Relaxed point defects in In3GaO6 (Pna21)

Each is one defect in a periodic cell, named by the atoms that it adds and removes. Nearby atoms may have rearranged, and its site needn't be the most stable one. Unless it was free, the lattice is the bulk crystal's, which may come from another functional.

One O vacancy (Ga8In24O47, charge +2), loosely relaxed in r2SCAN:
79
Lattice="5.491 9.3033 0 5.491 -9.3033 0 5.491 0 -9.9673" pbc="T T T"
In 9.185 -4.979 -9.957
In 6.346 0.569 -9.869
In 9.341 -1.492 -9.837
In 11.935 5.984 -9.846
O 11.298 7.777 -8.947
O 8.377 -3.009 -8.793
O 13.918 -2.915 -8.69
O 11.189 -1.627 -8.73
O 8.159 0.015 -8.733
O 13.687 0.045 -8.665
O 10.946 -4.563 -8.598
O 8.106 2.928 -8.554
O 13.59 3.037 -8.551
O 10.835 4.608 -8.609
O 10.833 -7.5 -8.503
O 10.915 1.601 -8.457
Ga 9.076 -7.743 -7.965
Ga 9.119 1.459 -7.963
Ga 6.387 3.242 -7.923
Ga 11.843 3.154 -7.939
In 12.806 -1.407 -7.334
In 7.255 -1.411 -7.237
In 10.095 -3.237 -7.074
In 9.893 6.015 -7.071
O 6.315 -3.044 -6.356
O 9.148 -1.541 -6.399
O 9.058 -7.822 -6.113
O 11.94 -2.924 -6.059
O 6.293 0.045 -6.132
O 9.105 1.402 -6.097
O 6.313 3.214 -6.068
O 11.837 3.186 -6.08
O 8.962 4.489 -6.114
O 9.023 -4.631 -6.022
O 8.955 7.636 -6.036
O 11.981 -0.265 -5.726
In 9.921 -6.123 -4.956
In 7.278 -4.253 -4.953
In 4.621 -0.286 -4.975
In 7.217 1.47 -4.99
In 9.974 3.156 -4.969
In 9.978 -0.359 -4.931
In 12.718 1.52 -4.949
In 7.305 4.843 -4.913
Ga 7.305 7.766 -4.372
O 8.044 -6.21 -3.762
O 2.857 -0.01 -3.752
O 5.316 1.599 -3.788
O 10.799 1.595 -3.798
O 8.062 3.016 -3.761
O 5.516 -4.62 -3.672
O 8.258 0.014 -3.656
O 8.348 -2.944 -3.559
O 5.596 -1.686 -3.585
O 11.05 -1.685 -3.61
O 5.526 4.608 -3.632
O 8.275 6.308 -3.636
Ga 10.127 -3.161 -2.988
Ga 4.53 -3.118 -3.006
Ga 7.336 -1.483 -2.978
In 6.482 -6.028 -2.214
In 3.718 1.314 -2.225
In 9.239 1.416 -2.205
In 6.463 3.253 -2.178
O 1.879 1.59 -1.333
O 7.415 1.656 -1.273
O 4.673 -6.278 -1.244
O 4.665 2.892 -1.218
O 4.614 -3.173 -1.119
O 7.394 -1.422 -1.105
O 4.679 -0.102 -1.058
O 10.244 -0.008 -1.094
O 7.455 4.726 -1.086
O 4.643 6.055 -1.1
O 7.458 -4.629 -1.041
In 9.305 -1.47 -0.056
In 6.526 -3.149 -0.043
In 6.426 0.401 -0.025
In 3.674 4.209 -0.011

One Ga vacancy (Ga7In24O48, charge -3), loosely relaxed in r2SCAN:
79
Lattice="5.491 9.3033 0 5.491 -9.3033 0 5.491 0 -9.9673" pbc="T T T"
In 14.748 -1.487 -9.958
In 11.912 0.351 -9.957
In 9.189 4.296 -9.936
O 13.909 -3.051 -8.767
O 11.193 -1.539 -8.766
O 11.155 7.732 -8.796
O 8.328 -2.946 -8.687
O 8.185 0.017 -8.683
O 13.674 0.025 -8.663
O 10.918 -4.675 -8.596
O 10.893 1.707 -8.558
O 8.135 2.95 -8.556
O 10.916 4.656 -8.644
O 10.907 -7.627 -8.532
O 13.669 2.988 -8.549
Ga 9.146 -7.82 -7.97
Ga 9.138 1.471 -7.977
Ga 11.904 3.185 -7.988
Ga 6.39 3.172 -7.949
In 9.949 -3.251 -7.199
In 7.253 -1.375 -7.221
In 12.728 -1.406 -7.205
In 9.974 6.019 -7.154
O 9.116 7.725 -6.369
O 6.359 -3.039 -6.347
O 11.809 -3.046 -6.326
O 9.095 -1.587 -6.277
O 9.102 -7.864 -6.11
O 11.787 0.025 -6.068
O 6.258 0.07 -6.125
O 9.087 1.457 -6.118
O 6.339 3.209 -6.087
O 11.856 3.17 -6.141
O 8.979 4.543 -6.133
O 8.995 -4.644 -6
In 9.954 -6.142 -4.993
In 10.058 -0.332 -4.964
In 7.217 1.462 -4.987
In 12.72 1.48 -4.987
In 9.991 3.207 -4.951
In 7.301 5.035 -4.967
In 7.262 -4.225 -4.931
In 4.59 -0.468 -4.924
O 10.79 1.525 -3.823
O 5.37 1.664 -3.757
O 8.08 3 -3.766
O 8.168 -6.373 -3.74
O 5.711 -4.866 -3.749
O 2.804 -0.012 -3.688
O 8.324 0.02 -3.675
O 5.507 4.64 -3.669
O 5.667 -1.552 -3.604
O 8.139 6.295 -3.633
O 8.345 -2.944 -3.533
O 11.015 -1.632 -3.53
Ga 10.097 -3.159 -2.991
Ga 7.314 -1.45 -2.993
Ga 7.353 7.766 -3.035
In 3.718 1.418 -2.251
In 6.486 -6.002 -2.209
In 9.228 1.395 -2.227
In 6.467 3.238 -2.234
O 1.876 1.64 -1.313
O 7.379 1.61 -1.298
O 4.632 3.033 -1.282
O 4.681 -6.359 -1.236
O 1.872 -1.424 -1.141
O 7.407 -1.426 -1.108
O 10.175 -0.02 -1.052
O 4.65 6.097 -1.116
O 7.472 -4.627 -1.029
O 4.658 0.048 -1.021
O 7.372 4.598 -0.963
O 4.613 -3.257 -0.886
In 3.724 -4.983 -0.061
In 3.772 -1.527 -0.093
In 6.486 -3.153 -0.029
In 0.941 0.369 -0.012
In 6.517 6.163 -0.003

One Ga vacancy (Ga7In24O48, charge -2, atomic moments summing to 0.8 μB), loosely relaxed in r2SCAN:
79
Lattice="5.491 9.3033 0 5.491 -9.3033 0 5.491 0 -9.9673" pbc="T T T"
In 14.746 -1.489 -9.958
In 11.909 0.352 -9.96
In 12.004 6.16 -9.959
In 9.188 4.297 -9.932
O 13.905 -3.035 -8.751
O 11.187 -1.536 -8.768
O 11.142 7.722 -8.77
O 8.324 -2.951 -8.686
O 8.188 0.019 -8.689
O 13.677 0.016 -8.654
O 10.91 -4.666 -8.606
O 10.885 1.702 -8.568
O 8.134 2.958 -8.553
O 13.659 2.993 -8.571
O 10.926 4.659 -8.643
O 10.904 -7.629 -8.524
Ga 9.136 -7.81 -7.982
Ga 9.133 1.478 -7.973
Ga 6.384 3.179 -7.962
Ga 11.899 3.175 -7.989
In 9.951 -3.259 -7.196
In 7.264 -1.385 -7.224
In 12.721 -1.407 -7.205
In 9.976 6.029 -7.153
O 6.339 -3.003 -6.296
O 11.808 -3.047 -6.31
O 9.099 -1.593 -6.278
O 9.062 7.666 -6.259
O 9.095 -7.869 -6.118
O 11.785 0.028 -6.068
O 6.268 0.053 -6.106
O 9.084 1.456 -6.115
O 6.332 3.203 -6.097
O 11.854 3.172 -6.144
O 8.987 4.553 -6.116
O 8.991 -4.656 -6.01
In 9.952 -6.144 -4.995
In 4.569 -0.394 -4.951
In 10.058 -0.334 -4.97
In 7.224 1.473 -4.993
In 12.709 1.485 -4.988
In 7.295 5.011 -4.985
In 7.265 -4.246 -4.938
In 9.995 3.204 -4.944
O 10.782 1.515 -3.821
O 5.357 1.633 -3.778
O 8.067 3.022 -3.774
O 8.172 -6.38 -3.74
O 5.713 -4.868 -3.744
O 5.704 -1.581 -3.686
O 2.803 -0.017 -3.685
O 8.315 0.018 -3.675
O 5.527 4.641 -3.671
O 8.165 6.304 -3.597
O 8.354 -2.95 -3.541
O 11.031 -1.647 -3.537
Ga 10.102 -3.168 -2.986
Ga 7.356 -1.46 -2.985
Ga 7.334 7.812 -3.003
In 6.49 -5.999 -2.201
In 3.718 1.426 -2.242
In 9.235 1.389 -2.22
In 6.471 3.234 -2.227
O 1.878 1.638 -1.309
O 7.39 1.617 -1.289
O 4.644 3.028 -1.272
O 4.684 -6.362 -1.23
O 1.868 -1.423 -1.128
O 7.4 -1.428 -1.117
O 4.691 0.002 -1.092
O 10.182 -0.035 -1.058
O 4.649 6.094 -1.113
O 7.475 -4.618 -1.026
O 7.396 4.655 -1.036
O 4.609 -3.236 -0.91
In 3.72 -4.972 -0.078
In 3.773 -1.515 -0.075
In 6.477 -3.152 -0.026
In 0.933 0.378 -0.002

One In vacancy (Ga8In23O48, charge -3), loosely relaxed in r2SCAN:
79
Lattice="5.491 9.3033 0 5.491 -9.3033 0 5.491 0 -9.9673" pbc="T T T"
In 9.275 -1.493 -9.965
In 6.276 0.206 -9.924
In 9.162 4.382 -9.944
O 8.455 -3.07 -8.78
O 11.135 -1.646 -8.752
O 10.941 -4.649 -8.694
O 8.18 -0.002 -8.665
O 10.943 4.646 -8.652
O 10.854 -7.608 -8.557
O 13.81 -3.221 -8.642
O 5.808 -1.636 -8.641
O 13.52 0.128 -8.552
O 10.895 1.683 -8.555
O 8.149 2.954 -8.566
O 13.643 3.027 -8.533
Ga 9.093 -7.814 -7.978
Ga 9.133 1.468 -8.009
Ga 6.389 3.176 -8.029
Ga 11.872 3.176 -7.981
In 12.802 -1.421 -7.282
In 10.008 6.151 -7.304
In 10.036 -3.249 -7.229
In 7.284 -1.406 -7.159
O 11.838 -2.99 -6.256
O 9.131 -1.613 -6.291
O 6.34 -3.035 -6.245
O 6.335 3.218 -6.154
O 9.095 7.698 -6.234
O 9.102 -7.824 -6.094
O 9.096 1.455 -6.124
O 11.841 3.194 -6.104
O 9.039 -4.647 -6.044
O 6.31 0.048 -6.033
O 11.815 -0.031 -6.016
O 9.108 4.698 -6.037
In 9.97 -6.115 -4.991
In 7.303 -4.293 -4.96
In 10.068 -0.353 -4.967
In 4.568 -0.327 -4.969
In 7.226 1.519 -4.978
In 12.708 1.477 -5.003
In 9.952 3.187 -4.983
In 7.333 5.028 -5.012
O 8.002 3.143 -3.858
O 8.045 -6.267 -3.779
O 5.29 1.61 -3.792
O 10.794 1.62 -3.796
O 5.566 -4.656 -3.658
O 2.814 0.011 -3.657
O 8.3 0.017 -3.708
O 5.55 4.664 -3.713
O 8.339 -2.937 -3.584
O 5.587 -1.682 -3.602
O 11.097 -1.705 -3.584
O 8.346 6.344 -3.552
Ga 4.619 -3.164 -2.991
Ga 7.347 -1.456 -2.976
Ga 7.347 7.83 -2.987
Ga 10.084 -3.158 -2.949
In 6.436 -6.1 -2.18
In 3.695 1.405 -2.156
In 6.467 3.325 -2.196
In 9.257 1.241 -2.077
O 7.358 1.657 -1.361
O 4.552 -6.264 -1.343
O 1.809 1.537 -1.279
O 4.617 3.024 -1.274
O 7.271 -1.38 -1.175
O 4.69 5.899 -1.168
O 7.413 -4.668 -1.086
O 4.693 -3.198 -1.131
O 1.934 -1.467 -1.132
O 10.174 -0.229 -1.11
O 4.691 0.007 -1.025
O 7.441 4.728 -1.049
In 6.672 -3.066 -0.051
In 3.689 -4.954 0
In 6.507 0.32 -0.032
In 6.412 6.199 -0.034

One In vacancy (Ga8In23O48, charge -2, atomic moments summing to 0.8 μB), loosely relaxed in r2SCAN:
79
Lattice="5.491 9.3033 0 5.491 -9.3033 0 5.491 0 -9.9673" pbc="T T T"
In 9.187 -4.95 -9.957
In 9.281 -1.508 -9.966
In 6.345 0.221 -9.859
In 9.161 4.379 -9.939
O 8.457 -3.07 -8.776
O 11.153 -1.634 -8.757
O 10.941 -4.654 -8.681
O 5.814 -1.588 -8.682
O 10.945 4.658 -8.651
O 10.856 -7.628 -8.573
O 13.816 -3.217 -8.646
O 8.212 -0.011 -8.649
O 13.569 0.11 -8.596
O 10.906 1.691 -8.554
O 8.138 2.931 -8.583
O 13.65 3.029 -8.532
Ga 9.091 -7.808 -7.974
Ga 9.151 1.474 -8.003
Ga 6.388 3.171 -8.027
Ga 11.881 3.184 -7.985
In 12.81 -1.416 -7.281
In 9.998 6.141 -7.289
In 10.045 -3.261 -7.221
In 7.288 -1.424 -7.154
O 6.331 -3.044 -6.256
O 9.127 -1.636 -6.276
O 11.831 -2.959 -6.22
O 6.337 3.22 -6.151
O 9.103 7.703 -6.245
O 9.105 -7.828 -6.097
O 9.101 1.451 -6.122
O 11.848 3.197 -6.106
O 9.036 -4.656 -6.038
O 6.308 0.041 -6.049
O 11.816 -0.014 -6.032
O 9.088 4.68 -6.047
In 9.968 -6.121 -4.983
In 7.299 -4.292 -4.962
In 10.071 -0.359 -4.988
In 4.573 -0.327 -4.97
In 7.218 1.519 -5.004
In 12.715 1.479 -5
In 9.967 3.183 -5.004
In 7.33 5.022 -5.012
O 8.041 -6.281 -3.76
O 5.302 1.615 -3.785
O 10.776 1.606 -3.786
O 8.031 3.095 -3.821
O 5.555 -4.665 -3.655
O 2.817 0.006 -3.662
O 8.299 0.018 -3.708
O 5.555 4.675 -3.709
O 8.333 -2.944 -3.573
O 5.589 -1.684 -3.6
O 8.338 6.342 -3.551
O 11.061 -1.636 -3.491
Ga 4.616 -3.164 -2.994
Ga 7.345 -1.456 -2.976
Ga 7.356 7.83 -2.988
Ga 10.077 -3.161 -2.944
In 6.442 -6.093 -2.175
In 3.676 1.396 -2.157
In 9.178 1.378 -2.214
In 6.43 3.323 -2.185
O 4.581 -6.306 -1.289
O 1.75 1.481 -1.311
O 7.348 1.664 -1.339
O 4.582 3.019 -1.279
O 7.308 -1.361 -1.169
O 10.15 -0.222 -1.187
O 4.696 5.903 -1.157
O 7.413 -4.664 -1.08
O 4.693 -3.204 -1.135
O 1.904 -1.444 -1.124
O 7.45 4.717 -1.059
O 4.683 -0.002 -1.032
In 6.676 -3.054 -0.056
In 6.492 0.318 -0.021
In 6.433 6.185 -0.028

One interstitial O atom (Ga8In24O49, charge -2), loosely relaxed in r2SCAN:
81
Lattice="5.491 9.3033 0 5.491 -9.3033 0 5.491 0 -9.9673" pbc="T T T"
In 9.153 -5.032 -9.958
In 12.017 -3.164 -9.909
In 9.177 4.214 -9.862
In 11.929 0.372 -9.801
O 10.557 1.939 -8.884
O 13.959 -3.149 -8.813
O 8.402 -2.974 -8.765
O 13.827 -0.145 -8.819
O 11.191 7.696 -8.818
O 10.856 -4.637 -8.654
O 11.158 -1.554 -8.743
O 8.123 0.006 -8.683
O 10.968 4.634 -8.63
O 10.747 -7.641 -8.53
O 7.991 2.97 -8.493
O 13.628 3.042 -8.543
Ga 11.721 -6.163 -7.961
Ga 9.014 1.499 -7.979
Ga 14.404 1.428 -7.906
Ga 11.837 2.991 -7.924
O 12.387 1.08 -7.274
In 9.989 -3.206 -7.2
In 7.26 -1.397 -7.219
In 9.978 6.052 -7.221
In 12.689 -1.16 -7.097
O 11.898 -3.006 -6.438
O 9.115 7.753 -6.36
O 6.318 -2.967 -6.258
O 9.15 -1.519 -6.312
O 9.126 1.43 -6.112
O 6.313 3.235 -6.092
O 11.744 3.336 -6.065
O 9.209 -7.835 -6.024
O 9.053 -4.597 -5.993
O 6.325 0.02 -6.034
O 9.01 4.655 -6.027
O 12.081 -0.505 -5.143
In 12.681 1.497 -5.129
In 7.245 -4.295 -4.989
In 4.572 -0.347 -4.974
In 7.216 1.513 -4.996
In 7.261 5.08 -5.025
In 9.94 -6.117 -4.939
In 9.93 3.197 -4.94
In 10.012 -0.396 -4.82
O 7.967 -6.218 -3.859
O 10.765 1.6 -3.794
O 8.073 3.017 -3.75
O 5.398 1.676 -3.73
O 5.574 4.667 -3.708
O 5.49 -4.617 -3.637
O 5.553 -1.686 -3.556
O 8.229 0 -3.633
O 2.985 0.079 -3.575
O 8.28 6.422 -3.639
O 8.263 -3.01 -3.542
O 10.879 -1.752 -3.361
Ga 7.229 7.97 -3.219
Ga 4.516 -3.143 -2.979
Ga 7.297 -1.502 -2.963
Ga 10.002 -3.297 -2.927
In 6.502 -6.036 -2.209
In 9.176 1.415 -2.177
In 6.461 3.237 -2.213
In 3.773 1.382 -2.133
O 4.507 3.209 -1.515
O 4.646 -6.273 -1.305
O 1.883 -1.413 -1.23
O 1.904 1.647 -1.246
O 7.35 1.647 -1.202
O 4.626 -3.2 -1.11
O 7.373 -1.489 -1.12
O 10.186 -0.046 -1.144
O 7.472 4.692 -1.135
O 4.635 6.002 -1.083
O 7.431 -4.648 -1.007
O 4.788 -0.024 -1.039
In 9.284 -1.56 -0.083
In 3.725 -1.461 -0.084
In 0.869 0.367 -0.001
In 6.527 6.133 -0.049

One interstitial O atom (Ga8In24O49, charge -1, atomic moments summing to 0.9 μB), loosely relaxed in r2SCAN:
81
Lattice="5.491 9.3033 0 5.491 -9.3033 0 5.491 0 -9.9673" pbc="T T T"
In 11.998 -3.144 -9.928
In 9.161 4.257 -9.891
In 11.911 0.378 -9.827
O 13.922 -3.083 -8.779
O 8.397 -2.975 -8.769
O 13.814 -0.037 -8.753
O 10.601 1.926 -8.832
O 11.179 7.709 -8.806
O 10.86 -4.62 -8.661
O 11.179 -1.545 -8.743
O 8.13 0.017 -8.676
O 10.948 4.67 -8.652
O 10.824 -7.596 -8.533
O 8.035 3.005 -8.507
O 13.634 3.039 -8.548
Ga 9.023 1.513 -7.977
Ga 11.839 3.088 -7.999
Ga 6.289 3.198 -7.957
Ga 9.05 -7.799 -7.926
O 12.392 0.926 -7.39
In 9.965 -3.229 -7.187
In 7.255 -1.4 -7.212
In 9.983 6.052 -7.205
In 12.69 -1.285 -7.087
O 11.857 -3.065 -6.378
O 6.342 -3.016 -6.281
O 9.132 -1.544 -6.303
O 9.119 7.738 -6.347
O 9.109 1.421 -6.112
O 6.324 3.23 -6.089
O 11.773 3.2 -6.12
O 9.182 -7.83 -6.046
O 9.022 -4.648 -6.025
O 6.305 0.013 -6.036
O 9.027 4.639 -6.031
O 12.046 -0.492 -5.213
In 12.706 1.462 -5.08
In 7.256 -4.315 -4.978
In 4.565 -0.357 -4.968
In 7.206 1.501 -4.995
In 9.942 3.167 -4.965
In 7.281 5.033 -4.994
In 9.948 -6.115 -4.942
In 10.002 -0.397 -4.83
O 7.968 -6.223 -3.851
O 10.762 1.588 -3.792
O 8.067 3.025 -3.761
O 5.496 -4.635 -3.664
O 5.381 1.676 -3.732
O 5.557 4.665 -3.689
O 5.562 -1.694 -3.557
O 8.23 0.004 -3.63
O 2.951 0.064 -3.59
O 8.283 6.41 -3.63
O 8.268 -3.001 -3.541
O 10.897 -1.727 -3.355
Ga 7.239 7.939 -3.174
Ga 4.528 -3.154 -2.992
Ga 7.303 -1.496 -2.955
Ga 10.008 -3.272 -2.929
In 6.488 -6.026 -2.204
In 9.173 1.422 -2.182
In 6.449 3.231 -2.209
In 3.754 1.389 -2.141
O 4.525 3.17 -1.454
O 4.633 -6.258 -1.312
O 1.885 1.646 -1.267
O 1.876 -1.407 -1.208
O 7.35 1.649 -1.208
O 4.621 -3.194 -1.123
O 7.376 -1.451 -1.102
O 10.152 -0.012 -1.074
O 7.448 4.693 -1.12
O 4.61 6.03 -1.078
O 7.421 -4.621 -1.021
O 4.763 -0.026 -1.046
In 3.721 -1.46 -0.071
In 6.515 6.158 -0.058
In 3.661 -5.006 -0.007
In 9.272 -1.537 -0.041
In 0.888 0.367 0.001

One interstitial Ga atom (Ga9In24O48, charge +3), loosely relaxed in r2SCAN:
81
Lattice="5.491 9.3033 0 5.491 -9.3033 0 5.491 0 -9.9673" pbc="T T T"
In 9.126 -5.039 -9.946
Ga 9.063 1.688 -9.684
O 13.848 -2.982 -8.777
O 11.087 -1.46 -8.779
O 11.179 7.782 -8.833
O 10.891 -4.628 -8.671
O 8.375 -2.957 -8.72
O 13.651 0 -8.658
O 8.374 0.105 -8.661
O 8.143 3.063 -8.74
O 10.888 4.678 -8.663
O 10.87 -7.614 -8.571
O 10.759 1.594 -8.541
O 13.557 2.955 -8.542
Ga 9.107 -7.812 -7.997
Ga 6.427 3.169 -8.041
Ga 11.785 3.168 -7.991
Ga 9.899 0.326 -7.337
In 9.963 -3.239 -7.191
In 7.231 -1.396 -7.242
In 12.753 -1.437 -7.206
In 9.976 5.99 -7.144
O 9.244 -1.317 -6.47
O 6.34 -2.988 -6.27
O 11.799 -3.023 -6.278
O 9.077 7.648 -6.292
O 11.554 0.058 -6.228
O 6.346 3.209 -6.162
O 9.046 -7.883 -6.128
O 6.295 0.02 -6.082
O 11.8 3.196 -6.123
O 8.995 -4.615 -6.018
O 8.991 4.58 -6.044
O 9.178 1.346 -5.936
In 9.957 -6.146 -5.096
In 12.644 1.467 -5.089
In 7.251 -4.296 -4.968
In 4.574 -0.395 -5.033
In 7.235 1.491 -5.048
In 9.941 3.135 -4.974
In 7.27 4.982 -4.977
In 10.031 -0.381 -4.651
O 8.06 -6.356 -3.766
O 2.731 -0.041 -3.777
O 5.308 1.63 -3.825
O 8.039 3.009 -3.754
O 5.551 -4.676 -3.678
O 8.342 -2.881 -3.654
O 10.876 1.592 -3.707
O 11.105 -1.778 -3.56
O 8.222 0.014 -3.605
O 5.489 4.586 -3.645
O 8.314 6.28 -3.562
O 5.505 -1.651 -3.5
Ga 4.58 -3.216 -3.006
Ga 10.045 -3.222 -2.998
Ga 7.284 -1.482 -2.984
Ga 7.364 7.77 -3.003
In 3.667 1.43 -2.499
In 6.493 -6.076 -2.178
In 9.131 1.494 -2.204
In 6.372 3.251 -2.176
O 4.662 -6.282 -1.254
O 7.302 1.665 -1.265
O 7.414 -4.504 -1.209
O 10.117 -0.022 -1.17
O 4.579 -3.186 -1.123
O 1.872 -1.41 -1.144
O 7.296 -1.435 -1.112
O 2.05 1.623 -1.084
O 4.487 2.926 -1.089
O 4.623 6.127 -1.131
O 7.395 4.666 -1.05
O 4.483 0.28 -0.887
In 3.727 -1.499 -0.091
In 6.433 -3.166 -0.009
In 9.213 -1.443 -0.03
In 0.81 0.321 -0.015
In 6.456 0.308 -0.032
In 3.609 4.537 -0.022
In 6.505 6.152 -0.001

One interstitial Ga atom (Ga9In24O48, charge +1), loosely relaxed in r2SCAN:
81
Lattice="5.491 9.3033 0 5.491 -9.3033 0 5.491 0 -9.9673" pbc="T T T"
In 12.048 6.126 -9.925
O 13.833 -3.045 -8.85
O 10.942 -4.701 -8.75
O 11.078 7.711 -8.796
O 8.354 -2.903 -8.683
O 11.079 -1.682 -8.699
O 8.149 0.019 -8.702
O 13.633 0.005 -8.678
O 10.888 4.635 -8.68
O 10.862 -7.642 -8.535
O 10.852 1.668 -8.55
O 13.587 2.944 -8.532
O 8.145 3.022 -8.508
Ga 9.104 -7.844 -7.958
Ga 9.088 1.483 -8.036
Ga 6.361 3.153 -7.975
Ga 11.825 3.168 -7.997
In 9.889 6.196 -7.426
In 10.145 -3.222 -7.348
In 7.248 -1.352 -7.31
In 12.689 -1.32 -7.182
O 6.257 -3.023 -6.482
O 9.252 -4.735 -6.254
O 11.955 -3.079 -6.334
O 9.025 7.681 -6.29
O 8.94 1.259 -6.183
O 9.047 -7.889 -6.106
O 8.986 -1.842 -6.101
O 6.232 -0.086 -6.058
O 11.649 0.049 -6.064
O 11.653 3.143 -6.111
O 6.394 3.204 -6.113
O 9.419 4.745 -5.875
Ga 5.842 -4.405 -5.283
In 8.096 -3.532 -5.053
In 9.932 -6.162 -4.983
In 4.515 -0.418 -4.96
In 7.082 1.422 -5.004
In 12.68 1.446 -4.979
In 9.729 2.829 -5.033
In 7.375 4.995 -4.981
In 10.002 -0.446 -4.887
O 7.969 3.058 -3.854
O 10.741 1.464 -3.805
O 5.294 1.563 -3.813
O 8.134 -6.469 -3.704
O 2.815 -0.032 -3.686
O 8.204 0.072 -3.67
O 5.556 4.668 -3.675
O 11.171 -1.691 -3.588
O 5.227 -4.821 -3.536
O 5.573 -1.785 -3.547
O 8.304 6.32 -3.543
O 8.573 -2.626 -3.257
Ga 7.384 7.838 -2.971
Ga 4.514 -3.215 -2.88
Ga 7.26 -1.353 -2.886
Ga 10.283 -3.133 -2.846
In 6.528 -6.028 -2.247
In 3.707 1.408 -2.235
In 9.226 1.385 -2.19
In 6.48 3.292 -2.207
O 4.718 -6.369 -1.255
O 7.397 1.673 -1.3
O 4.664 3 -1.289
O 7.477 -4.559 -1.167
O 10.193 -0.099 -1.164
O 1.902 1.662 -1.242
O 1.883 -1.436 -1.111
O 4.71 -0.023 -1.103
O 7.497 4.688 -1.063
O 4.588 -3.228 -1.042
O 7.284 -1.365 -1.037
O 4.71 6.064 -1.023
In 9.214 -1.479 -0.069
In 3.694 -5.129 -0.003
In 6.491 -3.177 -0.043
In 3.751 -1.453 -0.03
In 0.879 0.381 -0.042
In 6.405 0.438 -0.006
In 3.663 4.268 -0.043

One interstitial Ga atom (Ga9In24O48, charge +2, atomic moments summing to 0.8 μB), loosely relaxed in r2SCAN:
81
Lattice="5.491 9.3033 0 5.491 -9.3033 0 5.491 0 -9.9673" pbc="T T T"
In 11.9 0.437 -9.965
In 12.056 6.127 -9.944
O 13.833 -3.036 -8.839
O 10.929 -4.71 -8.75
O 8.34 -2.879 -8.669
O 11.086 -1.67 -8.705
O 8.157 0.037 -8.721
O 13.64 0 -8.669
O 10.907 4.661 -8.651
O 11.088 7.665 -8.743
O 10.871 -7.65 -8.539
O 10.867 1.682 -8.538
O 13.6 2.945 -8.531
O 8.152 3.035 -8.498
Ga 9.111 -7.847 -7.959
Ga 9.097 1.496 -8.049
Ga 6.363 3.151 -7.979
Ga 11.844 3.179 -7.991
In 10.14 -3.23 -7.375
In 9.915 6.209 -7.444
In 7.266 -1.321 -7.329
In 12.704 -1.337 -7.179
O 9.184 -4.739 -6.263
O 6.344 -3.054 -6.344
O 11.924 -3.074 -6.326
O 9.048 7.648 -6.274
O 8.932 1.242 -6.196
O 9.052 -7.89 -6.103
O 9.001 -1.817 -6.118
O 11.681 0.054 -6.065
O 6.37 3.201 -6.113
O 11.661 3.193 -6.092
O 6.234 -0.114 -6.047
O 9.363 4.722 -5.912
Ga 5.701 -4.406 -5.319
In 8.114 -3.471 -5.114
In 9.711 2.797 -5.05
In 9.929 -6.162 -4.989
In 4.503 -0.409 -4.953
In 7.073 1.41 -5.003
In 12.69 1.458 -4.97
In 7.34 4.995 -4.976
In 10.025 -0.43 -4.904
O 7.972 3.055 -3.865
O 10.746 1.469 -3.812
O 5.291 1.559 -3.81
O 8.125 -6.417 -3.727
O 2.8 -0.03 -3.675
O 8.223 0.037 -3.671
O 5.529 4.656 -3.675
O 5.328 -4.742 -3.556
O 5.583 -1.806 -3.576
O 11.128 -1.706 -3.575
O 8.295 6.322 -3.545
O 8.478 -2.745 -3.256
Ga 7.357 7.835 -2.969
Ga 4.501 -3.187 -2.865
Ga 7.248 -1.357 -2.878
Ga 10.241 -3.156 -2.843
In 6.549 -6.025 -2.243
In 3.726 1.41 -2.231
In 9.232 1.36 -2.189
In 6.481 3.279 -2.207
O 4.721 -6.358 -1.305
O 7.413 1.672 -1.291
O 4.675 2.998 -1.268
O 1.93 1.676 -1.242
O 7.477 -4.562 -1.145
O 1.878 -1.43 -1.107
O 10.212 -0.11 -1.149
O 4.732 -0.038 -1.12
O 7.5 4.686 -1.074
O 4.583 -3.231 -1.036
O 7.299 -1.369 -1.039
O 4.699 6.073 -1.021
In 9.213 -1.473 -0.051
In 0.896 0.4 -0.053
In 3.698 -5.15 -0.023
In 6.491 -3.172 -0.038
In 3.756 -1.447 -0.032
In 3.666 4.271 -0.032
